Relaxed structures: amorphous SiO2/HfO2 with an oxide layer of 75% Mg and 25% Cs

Each slab has the added oxide between SiO2 below and HfO2 above. Learned potentials melted, quenched and relaxed it. DFT then relaxed only its middle, for up to 12 steps.

A slab (Cs2Hf24Mg6O103Si24), relaxed in r2SCAN:
159
Lattice="10.5 0 0 0 10.5 0 0 0 29" pbc="T T F"
O 7.487 4.775 5.369
O 4.785 4.361 5.478
O 6.222 2.207 5.641
O 2.153 3.563 5.838
O 9.976 4.324 5.802
O 9.567 6.902 5.834
Si 6.265 3.812 5.927
O 0.274 1.742 6.128
Si 8.825 5.439 6.132
O 1.538 8.068 6.054
O 9.984 9.557 6.223
O 6.051 10.086 6.201
O 8.296 1.01 6.295
Si 0.625 3.317 6.372
Si 3.409 4.463 6.361
O 2.889 5.972 6.383
O 4.306 8.141 6.458
Si 6.728 1.001 6.625
Si 10.488 8.053 6.572
Si 9.77 0.587 6.715
Si 2.859 7.511 6.822
Si 5.507 8.925 7.204
O 6.395 3.799 7.548
O 8.242 5.737 7.618
O 6.797 7.999 7.642
O 0.604 3.731 7.926
O 3.838 4.085 7.895
O 0.049 7.833 8.224
O 9.853 0.628 8.322
O 6.477 1.127 8.253
Si 7.15 6.618 8.435
O 2.609 7.785 8.406
O 4.895 9.647 8.523
Si 5.287 4.387 8.557
O 5.663 5.964 8.623
Si 5.255 0.546 9.188
Si 1.327 8.195 9.261
O 8.05 2.231 9.624
Si 0.918 3.606 9.568
O 3.743 1.008 9.717
Si 9.38 1.31 9.73
O 5.643 3.581 9.92
O 7.612 7.127 9.91
O 1.736 9.684 9.861
O 0.064 2.308 10.145
O 0.269 4.989 10.114
O 2.377 3.487 10.167
Si 7.191 3.311 10.396
O 6.118 0.49 10.535
O 8.155 4.6 10.534
O 1.373 7.302 10.58
Si 2.799 0.061 10.748
O 8.943 0.179 10.829
Si 0.566 6.061 11.274
Si 8.126 7.131 11.447
O 9.661 6.781 11.635
O 4.067 9.78 11.598
Mg 3.031 2.739 11.793
Si 5.33 0.339 11.935
O 1.984 0.888 11.878
O 7.025 3.23 12.055
Cs 4.065 6.706 12.051
O 7.943 8.605 12.063
Si 8.117 4.553 12.223
Si 8.208 10.191 12.226
O 7.36 6.023 12.431
O 4.636 1.643 12.493
O 1.347 5.627 12.576
O 6.677 0.072 12.842
O 9.384 4.142 13.019
O 3.852 4.019 13.114
Mg 0.673 0.308 13.347
O 9.171 0.311 13.363
Mg 5.58 3.047 13.438
Mg 0.398 4.786 14.006
O 1.784 3.289 14.647
O 7.117 3.289 14.649
Si 3.297 3.916 14.646
O 1.393 9.656 14.655
Mg 8.311 1.576 14.752
Cs 4.342 10.173 15.101
O 4.464 2.944 15.332
O 3.334 5.345 15.389
O 9.902 1.402 15.898
O 10.212 4.776 15.86
Si 1.344 8.727 15.943
O 0.165 7.611 16.012
O 6.888 1.22 16.124
Mg 0.501 3.02 16.132
O 2.721 7.899 16.192
Hf 6.236 3.14 16.373
Hf 10.251 6.159 17.237
Hf 3.396 6.282 17.168
O 1.147 9.681 17.34
O 7.737 4.27 17.422
O 5.189 7.219 17.488
O 5.021 4.635 17.57
Hf 10.135 0.654 17.734
O 8.392 6.878 17.715
O 8.53 9.732 17.666
O 5.212 9.911 17.717
O 1.625 5.287 17.765
Hf 6.859 0.448 18.008
O 0.617 2.428 18.022
Hf 6.643 6.023 18.147
O 6.085 2.289 18.409
O 8.6 1.643 18.693
O 3.104 2.475 18.938
O 3.073 7.532 18.88
O 10.478 7.495 19.01
Hf 8.393 3.511 19.192
Hf 1.596 3.78 19.181
Hf 8.605 8.435 19.214
Hf 4.884 8.648 19.163
Hf 4.699 3.472 19.285
Hf 1.57 8.82 19.264
O 10.085 4.539 19.549
O 6.721 7.462 19.537
O 6.713 4.67 19.743
O 10.293 10.035 19.67
O 3.286 4.888 19.764
O 3.243 9.902 19.766
O 6.798 9.961 19.774
O 1.475 3.546 21.357
O 4.977 3.542 21.355
O 8.472 3.545 21.354
O 1.479 8.796 21.361
O 4.973 8.794 21.355
O 8.474 8.793 21.358
O 4.975 6.071 21.549
O 1.475 0.823 21.553
O 4.973 0.822 21.554
O 8.474 0.82 21.552
O 1.476 6.074 21.552
O 8.475 6.072 21.552
Hf 3.225 4.959 21.838
Hf 6.724 4.959 21.838
Hf 10.224 4.961 21.839
Hf 3.224 10.208 21.843
Hf 6.722 10.209 21.84
Hf 10.224 10.21 21.842
Hf 1.474 2.296 22.942
Hf 4.974 2.296 22.942
Hf 8.473 2.297 22.939
Hf 1.476 7.545 22.944
Hf 4.975 7.546 22.94
Hf 8.475 7.546 22.943
O 3.226 3.591 23.314
O 6.724 3.593 23.316
O 10.222 3.593 23.313
O 3.228 8.841 23.32
O 6.722 8.842 23.314
O 10.224 8.841 23.317
O 3.223 1.149 23.368
O 6.725 1.151 23.364
O 10.224 1.151 23.366
O 3.226 6.398 23.364
O 6.725 6.4 23.364
O 10.226 6.4 23.366

A slab (Cs2Hf24Mg6O103Si24), relaxed in r2SCAN:
159
Lattice="10.5 0 0 0 10.5 0 0 0 29" pbc="T T F"
O 8.751 1.072 5.386
O 0.899 1.515 5.503
O 9.747 3.645 5.593
O 7.981 8.925 5.663
O 6.188 0.344 5.864
O 3.649 1.097 5.918
O 9.071 6.394 5.87
Si 9.928 2.061 5.974
Si 7.746 10.481 6.103
O 7.373 4.471 6.242
Si 8.949 4.845 6.375
Si 2.13 1.106 6.501
Si 8.864 7.868 6.545
O 10.311 8.581 6.624
Si 5.07 1.144 6.716
O 5.533 2.681 6.882
O 1.906 10.106 7.078
Si 6.373 3.944 7.393
O 9.815 1.931 7.603
O 2.064 2.247 7.635
O 8.029 0.079 7.709
O 5.334 5.141 7.734
Si 0.784 9.171 7.761
O 9.45 4.824 7.932
O 8.181 7.773 8.03
O 4.922 0.519 8.216
O 1.421 7.861 8.447
Si 9.256 0.728 8.541
O 7.304 3.575 8.687
O 10.433 10.126 8.773
O 3.167 4.187 8.883
Si 4.35 5.271 9.002
Si 2.384 2.801 9.098
O 3.718 6.763 9.082
Si 8.555 4.409 9.225
Si 8.177 7.305 9.57
Si 2.37 7.438 9.68
Si 4.748 1 9.759
O 7.858 5.756 9.775
O 3.3 1.705 9.88
O 8.797 1.074 10.027
O 1.125 3.151 9.993
O 9.298 3.587 10.318
O 5.246 5.114 10.341
O 9.614 7.524 10.274
O 6.985 8.017 10.433
O 5.755 1.958 10.607
O 2.845 8.687 10.564
O 4.944 10.134 10.562
O 1.494 6.576 10.744
Si 0.202 3.651 11.273
Si 0.002 6.724 11.392
Si 3.967 9.312 11.511
Si 9.14 1.126 11.605
O 10.086 5.228 11.786
Si 5.528 4.919 11.898
Si 6.542 7.816 11.964
Si 6.31 2.117 12.133
O 10.212 2.248 12.108
O 9.588 10.14 12.079
O 6.555 3.73 12.236
O 1.512 3.991 12.324
O 5.035 8.331 12.274
O 7.742 1.421 12.368
O 6.354 6.245 12.527
O 4.091 4.703 12.576
O 3.191 10.2 12.577
O 10.28 7.657 12.732
O 7.686 8.422 12.944
Si 9.284 8.928 13.114
Si 2.747 4.096 13.291
O 5.444 1.643 13.431
O 3.007 2.669 13.961
Hf 3.53 0.794 14.116
Cs 9.478 4.036 14.557
O 2.619 5.054 14.623
Mg 6.482 6.275 14.649
O 9.543 9.35 14.617
O 5.979 4.489 14.957
O 1.853 0.222 15.194
Mg 6.18 2.537 15.23
O 4.616 10.16 15.393
Mg 10.461 0.097 15.638
Hf 4.214 4.871 15.831
O 4.813 6.882 15.755
Cs 0.881 7.076 15.818
O 7.538 7.438 15.772
Mg 5.887 8.718 15.758
O 7.908 2.087 16.054
Mg 3.008 9.759 16.395
O 4.595 2.857 16.458
O 9.941 0.336 17.577
O 3.32 5.478 17.575
O 9.36 5.804 17.581
O 2.913 8.313 17.609
Hf 7.795 7.048 17.689
O 6.031 8.542 17.698
O 6.174 5.823 17.825
O 2.764 0.442 17.896
Hf 8.264 1.76 17.916
O 6.208 0.905 17.973
Hf 4.481 7.201 18.099
Hf 4.263 1.859 18.18
Mg 1.02 1.645 18.279
O 10.026 2.926 18.266
O 2.433 2.925 18.418
O 7.684 3.409 18.93
O 8.249 8.591 18.913
Hf 9.617 4.659 19.181
Hf 2.829 4.579 19.337
O 0.901 8.529 19.343
Hf 6.213 9.875 19.302
O 4.694 3.375 19.412
Hf 6.249 4.637 19.448
Hf 2.65 9.538 19.395
Hf 9.861 9.718 19.398
O 4.48 8.567 19.645
O 0.98 5.345 19.7
O 8.062 0.539 19.778
O 4.46 5.916 19.843
O 7.962 5.857 19.844
O 0.987 0.56 19.892
O 4.504 0.572 19.857
O 2.742 4.632 21.49
O 6.243 4.633 21.488
O 9.75 4.639 21.492
O 2.744 9.884 21.485
O 6.248 9.882 21.486
O 9.742 9.889 21.487
O 2.745 1.91 21.682
O 6.247 1.909 21.681
O 9.745 1.917 21.678
O 2.745 7.158 21.684
O 6.247 7.159 21.682
O 9.747 7.165 21.681
Hf 0.993 0.798 21.968
Hf 4.495 0.796 21.969
Hf 7.997 0.797 21.971
Hf 0.995 6.046 21.976
Hf 4.495 6.045 21.973
Hf 7.997 6.048 21.972
Hf 2.744 3.381 23.073
Hf 6.246 3.381 23.071
Hf 9.746 3.382 23.073
Hf 2.746 8.632 23.07
Hf 6.247 8.632 23.071
Hf 9.746 8.635 23.072
O 4.494 4.674 23.445
O 7.993 4.675 23.443
O 0.994 9.927 23.44
O 4.495 9.925 23.442
O 7.994 9.925 23.446
O 0.993 2.233 23.497
O 4.496 2.233 23.496
O 7.997 2.233 23.499
O 0.995 4.676 23.452
O 0.995 7.486 23.5
O 4.496 7.484 23.496
O 7.997 7.484 23.499

A slab (Cs2Hf24Mg6O103Si24), relaxed in r2SCAN:
159
Lattice="10.5 0 0 0 10.5 0 0 0 29" pbc="T T F"
O 8.5 3.417 5.026
O 6.526 1.433 5.544
Si 7.221 2.867 5.946
O 3.839 0.305 6.114
O 5.876 3.805 6.159
Si 9.366 3.855 6.416
Si 5.399 0.698 6.511
O 0.466 3.497 6.636
O 9.153 5.465 6.568
O 6.089 9.77 6.778
O 1.533 9.385 6.965
Si 2.679 0.043 7.262
O 8.234 2.994 7.298
O 3.312 3.668 7.259
O 7.688 7.738 7.356
O 1.906 1.447 7.494
Si 4.943 3.433 7.469
Si 1.785 3.06 7.561
O 5.182 1.82 7.701
Si 8.811 6.591 7.689
O 10.291 7.312 7.881
Si 6.584 8.789 7.946
Si 1.046 8.331 8.144
O 5.672 4.279 8.649
O 2.461 7.602 8.587
O 5.242 8.067 8.568
O 3.459 9.999 8.608
O 8.081 5.749 8.886
O 7.314 9.8 8.995
O 1.367 3.552 9.057
Si 3.756 8.474 9.14
O 0.505 9.265 9.358
Si 6.907 4.831 9.599
Mg 0.847 1.017 9.836
O 9.765 1.969 10.042
O 7.755 3.741 10.355
O 7.236 1.337 10.542
Si 1.803 4.305 10.503
Si 7.477 10.285 10.484
O 3.404 4.618 10.558
O 5.973 5.593 10.713
O 0.993 5.692 10.669
Si 10.171 8.861 10.734
O 9.592 7.37 10.806
O 3.776 8.36 10.757
Si 8.463 2.383 10.861
O 2.274 1.172 11.05
O 8.991 9.926 11.044
O 6.428 9.495 11.376
Si 4.664 5.059 11.527
Si 10.303 6.158 11.716
O 0.86 9.191 11.723
O 1.362 3.455 11.833
O 9.407 5.002 12.261
Si 3.887 7.961 12.348
Si 1.916 1.944 12.384
O 4.239 6.353 12.437
O 8.679 2.25 12.468
O 5.061 3.78 12.452
O 5.161 1.006 12.599
Si 5.945 10.097 12.816
O 0.344 6.972 13.039
Mg 10.101 3.414 13.223
O 2.537 8.157 13.182
Si 0.943 8.501 13.212
O 4.971 8.836 13.203
Mg 9.247 0.463 13.262
O 0.691 1.44 13.299
Si 4.73 2.405 13.311
O 3.119 2.334 13.418
O 7.236 10.382 13.728
O 10.335 9.364 13.996
Cs 7.75 6.557 14.28
O 5.473 2.475 14.746
Mg 7.295 1.455 14.956
Mg 0.63 0.34 15.083
O 10.47 3.975 15.073
Cs 2.322 5.697 15.119
O 9.285 1.34 15.193
O 2.067 9.374 15.37
O 7.624 3.515 15.946
Hf 9.478 3.002 16.37
O 4.551 4.889 16.643
O 4.171 10.482 16.617
Hf 5.75 3.385 16.716
Si 2.573 10.093 16.676
O 1.502 0.875 16.773
O 6.821 0.879 16.775
Si 5.372 0.524 17.526
O 9.63 1.71 18.094
O 5.097 2.017 18.125
O 9.555 4.326 18.146
O 2.26 9.409 18.137
O 2.275 4.299 18.308
O 2.553 6.766 18.29
O 9.523 6.843 18.346
O 6.043 6.858 18.338
O 6.371 4.308 18.381
O 9.611 9.682 18.384
O 6.047 9.888 18.485
Hf 8 0.362 18.605
Hf 4.243 5.587 18.585
Hf 0.902 0.549 18.787
Hf 0.79 5.727 18.754
Hf 7.778 5.801 18.821
O 2.709 1.376 19.136
O 7.7 1.94 19.765
Hf 9.412 3.077 19.843
Hf 2.391 3.086 19.902
Hf 2.617 8.296 19.859
Hf 5.905 8.321 19.905
Hf 9.573 8.303 19.89
Mg 6.074 3.114 19.979
O 4.281 7.036 20.094
O 0.822 7.17 20.137
O 0.562 1.987 20.181
O 4.24 4.191 20.159
O 7.762 7.238 20.186
O 0.667 4.488 20.335
O 0.833 9.671 20.34
O 7.842 9.714 20.294
O 7.953 4.532 20.373
O 4.239 9.525 20.367
O 2.52 3.244 22.005
O 6.016 3.248 22.007
O 9.522 3.251 22.003
O 2.521 8.496 21.996
O 6.021 8.499 22
O 9.521 8.501 22.004
O 2.522 0.522 22.198
O 6.023 0.527 22.193
O 9.522 0.527 22.19
O 2.521 5.77 22.192
O 6.022 5.774 22.195
O 9.52 5.778 22.201
Hf 0.768 4.659 22.487
Hf 4.271 4.655 22.486
Hf 7.772 4.662 22.488
Hf 0.771 9.91 22.482
Hf 4.273 9.909 22.482
Hf 7.772 9.91 22.483
Hf 2.522 1.993 23.589
Hf 6.022 1.992 23.588
Hf 9.523 1.994 23.585
Hf 2.522 7.243 23.58
Hf 6.022 7.246 23.583
Hf 9.522 7.248 23.589
O 0.77 0.844 24.011
O 4.274 0.846 24.01
O 7.773 0.845 24.011
O 0.768 3.287 23.961
O 4.267 3.288 23.965
O 7.773 3.286 23.958
O 0.773 6.097 24.012
O 4.271 6.097 24.006
O 7.769 6.098 24.017
O 0.774 8.538 23.955
O 4.271 8.538 23.954
O 7.771 8.54 23.956

A slab (Cs2Hf24Mg6O103Si24), relaxed in r2SCAN:
159
Lattice="10.5 0 0 0 10.5 0 0 0 29" pbc="T T F"
O 8.848 3.365 5.444
O 1.021 2.878 5.464
O 9.662 0.844 5.595
O 3.728 3.622 5.63
O 8.934 8.699 5.592
O 1.872 5.429 5.651
O 8.555 5.945 5.674
O 5.6 1.878 5.932
O 6.349 4.383 5.926
Si 10.038 2.383 5.984
Si 2.183 3.877 6.06
Si 7.954 4.515 6.19
O 3.03 7.819 6.278
Si 8.817 10.15 6.327
Si 5.149 3.364 6.378
Si 9.135 7.288 6.393
O 4.617 9.996 6.447
O 7.244 10.468 6.443
Si 1.817 6.752 6.606
O 0.26 7.228 6.571
Si 5.798 0.552 6.823
Si 4.233 8.568 7.113
O 5.679 7.827 7.308
O 10.024 2.492 7.612
O 2.139 3.711 7.681
O 8.171 4.303 7.806
O 8.223 7.359 7.752
O 9.385 9.998 7.828
O 4.959 3.397 8.006
O 2.187 6.271 8.118
O 5.723 0.973 8.405
Si 6.803 7.678 8.477
Si 9.48 3.697 8.554
O 3.749 8.803 8.627
O 1.15 9.013 8.625
O 0.044 4.913 8.657
Si 1.66 4.864 8.713
Si 5.113 2.253 9.114
Si 10.202 9.527 9.109
O 6.342 6.392 9.376
O 3.599 1.968 9.56
O 7.072 8.881 9.556
Si 2.5 9.028 9.645
O 9.143 2.992 9.972
O 9.585 8.273 9.955
O 9.944 0.279 10.102
O 2.062 4.636 10.233
O 6.166 2.565 10.298
O 0.974 2.126 10.36
Si 2.459 1.617 10.612
O 2.484 10.442 10.568
O 2.575 7.817 10.744
Si 8.185 8.572 10.743
Si 9.916 1.763 10.796
O 4.513 4.357 10.936
Si 6.381 6.344 10.997
Si 5.855 3.625 11.461
Si 3.013 4.284 11.489
O 7.661 7.213 11.471
O 6.861 4.879 11.554
O 5.013 6.96 11.584
O 2.803 2.683 11.89
O 8.489 9.548 11.939
Si 3.448 7.186 12.009
Cs 10.01 5.442 12.108
O 9.493 1.798 12.322
O 2.855 5.653 12.405
O 5.952 0.15 12.493
O 5.637 2.917 12.874
O 3.397 8.191 13.235
Si 5.757 1.414 13.483
Cs 1.294 0.001 13.611
Mg 4.787 9.444 13.658
Hf 7.768 10.012 13.696
O 4.461 0.927 14.338
O 7.193 1.407 14.286
O 0.037 3.647 14.259
Mg 8.925 2.532 14.393
O 6.442 8.809 14.419
O 3.067 3.744 14.799
O 9.333 10.067 14.895
Mg 3.913 5.364 15.239
O 5.764 5.826 15.232
O 7.85 3.937 15.489
Mg 3.603 2.096 15.596
Hf 1.239 3.971 15.645
O 1.926 6.013 15.768
Si 7.066 5.267 15.976
Mg 6.357 7.853 16.089
O 7.998 6.572 16.159
O 9.287 1.821 16.425
O 1.737 2.098 16.379
O 4.393 8.095 16.887
Hf 9.356 10.325 16.879
O 7.656 9.236 17.042
O 10.211 4.613 17.15
O 10.281 8.454 17.081
Mg 9.626 6.621 17.177
O 3.928 5.278 17.32
O 4.083 1.508 17.363
Hf 2.684 6.865 17.397
Hf 8.359 3.214 17.472
O 6.757 4.731 17.564
O 0.682 0.154 18.082
O 7.055 1.958 18.128
Hf 2.175 1.443 18.22
O 2.373 8.683 18.346
O 1.019 6.501 18.569
O 6.161 7.244 18.709
Hf 5.201 5.282 18.829
Hf 4.434 8.747 18.8
Hf 5.342 1.519 18.903
Hf 0.442 8.697 18.928
Hf 7.575 8.654 18.93
O 1.713 3.22 18.967
O 6.039 10.03 19.02
Hf 0.402 4.611 19.072
O 9.105 10 19.246
O 9.17 3.589 19.33
O 9.091 7.203 19.27
O 3.603 0.15 19.418
O 4.568 3.41 19.379
O 3.788 6.808 19.397
O 5.16 1.664 21.034
O 10.407 1.662 21.015
O 5.157 5.163 21.033
O 10.407 5.157 21.018
O 5.16 8.659 21.033
O 10.407 8.662 21.016
O 2.631 1.661 21.221
O 7.878 1.658 21.218
O 2.633 5.157 21.224
O 7.878 5.159 21.212
O 2.634 8.662 21.223
O 7.879 8.658 21.209
Hf 3.749 3.408 21.52
Hf 8.996 3.409 21.496
Hf 3.75 6.91 21.517
Hf 8.998 6.908 21.496
Hf 3.748 10.411 21.516
Hf 8.996 10.408 21.495
Hf 1.155 1.658 22.604
Hf 6.414 1.657 22.616
Hf 1.159 5.156 22.606
Hf 6.415 5.158 22.613
Hf 1.159 8.659 22.604
Hf 6.416 8.656 22.611
O 2.307 3.406 23.041
O 5.12 3.413 22.993
O 7.563 3.409 23.029
O 10.364 3.408 22.971
O 2.305 6.909 23.033
O 5.119 6.91 22.993
O 7.563 6.908 23.027
O 10.366 6.909 22.971
O 2.304 10.409 23.037
O 5.119 10.411 22.988
O 7.562 10.403 23.029
O 10.363 10.414 22.97

A slab (Cs2Hf24Mg6O103Si24), relaxed in r2SCAN:
159
Lattice="10.5 0 0 0 10.5 0 0 0 29" pbc="T T F"
O 0.058 4.29 5.325
O 0.013 8.662 5.317
O 9.067 2.102 5.433
O 8.322 10.027 5.396
O 1.52 6.485 5.568
O 8.272 7.332 5.591
O 6.614 1.457 5.714
O 2.605 4.09 5.69
O 2.578 8.879 5.657
O 8.034 4.657 5.787
Si 9.26 3.594 5.994
Si 1.286 8.006 6.045
Si 9.034 8.709 5.966
Si 8.101 0.973 6.069
Si 1.323 4.971 6.064
O 4.821 10.1 6.08
O 4.25 2.17 6.174
O 4.728 7.453 6.211
O 4.949 4.838 6.512
Si 3.943 8.838 6.507
Si 5.319 1.043 6.57
Si 3.852 3.66 6.602
Si 8.076 6.075 6.594
Si 5.199 6.271 7.217
O 6.773 6.34 7.478
O 9.481 3.463 7.611
O 9.126 8.83 7.591
O 8.233 0.871 7.692
O 1.112 4.947 7.693
O 9.29 6.03 7.676
O 1.049 8.034 7.658
O 3.565 8.89 8.086
O 5.707 0.946 8.16
O 3.523 3.583 8.162
Si 10.117 4.784 8.315
Si 10.39 8.672 8.593
O 4.507 6.543 8.664
Si 7.152 0.854 8.911
O 1.491 1.993 8.939
O 0.477 10.08 9.059
Si 4.602 8.148 9.212
Si 2.964 2.642 9.397
O 6.265 8.128 9.467
O 3.843 1.252 9.737
O 9.303 8.186 9.823
O 7.512 2.141 9.871
O 10.109 4.775 9.881
Si 0.82 0.867 9.962
O 7.43 10.199 9.982
Si 7.728 8.572 10.219
O 3.919 8.959 10.447
O 9.943 1.339 10.741
O 2.971 3.552 10.668
Cs 5.794 4.625 10.697
Si 3.551 0.064 10.823
O 1.925 0.292 11.055
Si 8.553 2.096 11.155
Si 9.776 4.899 11.502
O 8.842 3.532 11.732
O 8.786 6.082 11.775
O 7.535 8.583 11.816
O 4.527 0.202 12.104
Mg 6.488 10.195 12.121
Mg 2.377 4.177 12.303
O 0.643 4.85 12.293
O 7.586 1.426 12.361
O 5.84 6.548 12.677
Mg 7.692 6.952 12.996
O 3.583 5.297 13.435
O 2.928 2.797 13.575
Si 4.584 6.611 13.627
O 3.9 8.037 13.736
Si 6.884 1.721 13.904
Mg 4.235 9.904 13.934
O 5.819 2.942 14.018
O 6.279 0.188 14.127
Cs 1.019 6.992 14.131
O 2.536 0.138 14.622
Si 2.379 1.787 14.707
O 0.741 1.835 14.813
O 8.028 1.866 15.027
Hf 4.277 3.922 14.972
O 9.618 4.281 15.022
O 8.105 6.541 15.014
O 5.092 6.084 15.121
O 9.33 9.893 15.189
Hf 0.695 10.157 15.686
Si 9.014 5.493 15.881
O 3.297 2.309 15.952
Hf 9.8 2.586 16.053
O 6.551 8.627 16.245
Hf 7.584 10.322 16.181
Hf 6.459 6.657 16.465
O 5.216 4.145 16.761
O 10.164 6.215 16.779
O 1.378 8.757 16.84
O 5.929 1.015 16.851
O 7.796 4.89 16.894
O 2.697 4.981 16.896
O 0.379 0.96 17.099
O 8.408 1.803 17.439
Hf 6.538 2.821 17.567
O 10.414 3.645 17.631
O 4.101 9.066 17.775
O 8.639 9.752 17.867
Hf 1.051 5.21 18.102
O 5.316 6.385 18.125
Hf 4.431 0.594 18.311
O 7.699 7.246 18.294
Hf 3.993 4.816 18.42
Hf 2.39 8.569 18.57
Hf 9.72 0.798 18.742
O 4.854 2.646 18.769
Mg 8.005 5.366 18.846
Mg 5.704 8.265 18.788
O 2.709 6.491 19.04
Hf 9.333 8.146 18.953
O 2.621 0.262 19.127
O 7.214 3.656 19.288
O 2.256 3.939 19.332
O 0.271 6.818 19.266
O 0.319 9.635 19.296
O 5.914 10.275 19.259
O 8.323 0.891 20.27
O 0.29 1.505 20.405
O 0.042 4.68 20.645
O 3.123 8.82 20.554
O 8.29 5.773 20.674
O 8.463 8.603 20.73
O 4.874 4.987 20.791
O 5.778 8.361 20.872
Hf 1.381 3.156 21.036
Hf 6.365 3.468 21.057
Hf 6.807 10.207 21.139
Hf 1.667 10.31 21.072
O 5.67 1.546 21.212
Hf 1.273 6.417 21.294
O 0.815 8.386 21.408
O 2.694 1.706 21.563
Hf 6.945 6.89 21.819
Hf 9.365 1.391 21.982
O 2.309 4.612 22.042
O 7.998 2.887 22.104
Hf 9.153 4.699 22.199
Hf 4.153 8.526 22.275
Hf 9.538 8.67 22.441
O 6.875 4.962 22.506
O 2.857 6.94 22.501
Hf 4.28 1.297 22.645
O 10.461 3.08 22.625
Hf 4.163 5.2 22.605
O 8.187 10.348 22.648
O 0.186 10.442 22.592
O 10.237 6.359 22.685
O 2.958 10.089 22.805
O 5.471 10.107 22.765
O 5.242 6.912 23.038
O 4.611 3.247 23.12
O 8.004 7.648 23.212

A slab (Cs2Hf24Mg6O103Si24), relaxed in r2SCAN:
159
Lattice="10.5 0 0 0 10.5 0 0 0 28" pbc="T T F"
O 4.976 3.59 5.154
O 7.311 4.863 5.205
O 5.118 6.359 5.214
O 6.064 8.851 5.266
O 5.819 0.955 5.355
O 8.28 0.032 5.486
O 0.345 1.408 5.532
O 8.697 2.614 5.46
O 3.318 1.573 5.632
Si 5.746 4.946 5.67
Si 4.845 2.131 5.906
Si 5.002 7.804 5.944
O 3.46 8.271 5.869
Si 6.719 10.214 5.891
Si 9.296 1.217 6.036
Si 8.514 4.124 6.018
O 9.864 5.05 5.963
Si 1.825 1.175 6.21
O 1.703 10.051 6.215
O 1.164 7.209 6.421
Si 2.095 8.552 6.696
Si 0.31 5.913 6.995
O 5.679 4.941 7.303
O 5.481 2.404 7.416
O 1.847 2.175 7.498
O 7.958 3.794 7.514
O 5.318 7.782 7.544
O 6.62 9.999 7.528
O 9.252 0.925 7.665
O 1.253 4.799 7.727
Si 6.4 3.652 7.987
O 9.771 6.56 8.02
O 2.117 8.838 8.294
Si 1.799 3.466 8.476
Si 5.643 9.071 8.477
O 8.858 8.914 8.694
O 4.357 10.012 8.795
Si 8.934 0.014 8.978
Si 9.58 7.573 9.278
Si 2.86 9.826 9.316
O 3.104 3.7 9.427
O 2.268 0.797 9.547
O 0.713 2.857 9.597
O 6.256 3.954 9.596
O 6.153 8.352 9.787
O 7.66 0.307 9.924
O 10.248 0.285 9.874
Si 0.874 1.365 10.244
O 8.435 6.856 10.162
O 0.362 7.901 10.21
Si 7.121 7.545 10.788
O 2.721 9.216 10.809
Si 3.316 3.48 11.041
Si 6.037 4.663 11.044
O 6.328 6.23 11.324
O 2.456 6.726 11.301
Si 1.582 8.057 11.314
O 4.424 4.648 11.485
Si 7.413 10.394 11.527
O 3.94 2.145 11.616
O 1.117 1.187 11.825
O 7.503 8.721 11.813
O 1.973 3.9 11.9
Mg 3.002 0.481 12.028
O 6.019 0.477 11.969
O 9.699 3.686 12.043
O 6.882 3.737 12.098
O 8.689 0.412 12.349
O 1.113 8.724 12.702
Si 0.6 4.032 12.833
Mg 10.466 10.317 12.772
Mg 5.524 2.016 12.96
Si 8.329 3.787 12.991
Hf 2.924 5.822 13.043
O 0.888 5.641 13.264
O 8.448 5.182 13.763
O 3.202 0.097 13.863
O 3.486 7.376 14.031
O 8.069 2.606 14.056
Mg 8.165 0.663 14.222
O 0.393 3.532 14.344
O 3.44 4.441 14.348
Cs 6.565 7.437 14.746
O 9.791 10.147 14.687
Hf 2.813 9.043 14.836
O 6.541 10.359 14.753
O 5.426 2.422 14.866
O 9.722 7.431 14.947
Hf 10.099 5.447 15.076
Si 10.049 8.849 15.608
Mg 7.262 3.433 15.719
Hf 4.178 3.659 15.998
Hf 5.482 0.603 16.121
O 1.15 8.953 16.074
O 4.125 9.361 16.249
O 8.819 4.588 16.342
O 5.859 4.73 16.493
O 3.798 1.836 16.78
Cs 0.475 1.909 16.794
O 0.613 5.67 16.827
O 6.977 1.792 16.879
O 9.373 8.921 17.09
O 3.135 4.514 17.512
O 6.294 9.01 17.467
Hf 9.362 5.293 18.21
O 7.784 6.627 18.316
O 2.618 7.462 18.261
Hf 4.327 8.84 18.29
Hf 1.01 8.923 18.292
O 2.621 10.078 18.339
Hf 6.195 5.289 18.403
Hf 1.869 5.592 18.465
Hf 7.936 8.86 18.511
Mg 3.489 1.345 18.644
O 7.901 3.922 18.644
Hf 7.173 2.042 18.824
O 5.093 0.24 18.902
O 0.311 4.045 18.899
O 0.068 7.026 18.938
O 5.184 6.988 18.921
O 7.821 0.211 18.982
O 5.452 3.429 18.971
O 0.048 10.426 18.993
O 3.799 1.857 20.55
O 9.05 1.853 20.549
O 3.802 5.35 20.545
O 9.049 5.355 20.545
O 3.799 8.866 20.542
O 9.048 8.865 20.541
O 1.075 1.855 20.748
O 6.325 1.852 20.739
O 6.323 5.348 20.745
O 1.072 5.352 20.742
O 1.072 8.856 20.738
O 6.322 8.851 20.742
Hf 5.206 0.102 21.031
Hf 10.456 0.105 21.033
Hf 5.207 3.598 21.036
Hf 10.459 3.601 21.036
Hf 5.212 7.1 21.032
Hf 10.46 7.105 21.029
Hf 7.79 1.849 22.131
Hf 2.543 1.853 22.136
Hf 7.795 5.349 22.13
Hf 2.545 5.352 22.127
Hf 2.543 8.857 22.126
Hf 7.795 8.854 22.127
O 3.833 0.105 22.504
O 9.082 0.101 22.506
O 3.834 3.604 22.508
O 9.082 3.604 22.504
O 3.836 7.106 22.497
O 9.087 7.106 22.498
O 1.391 0.102 22.56
O 6.639 0.102 22.556
O 1.394 3.606 22.562
O 6.642 3.597 22.561
O 1.397 7.105 22.55
O 6.648 7.1 22.557
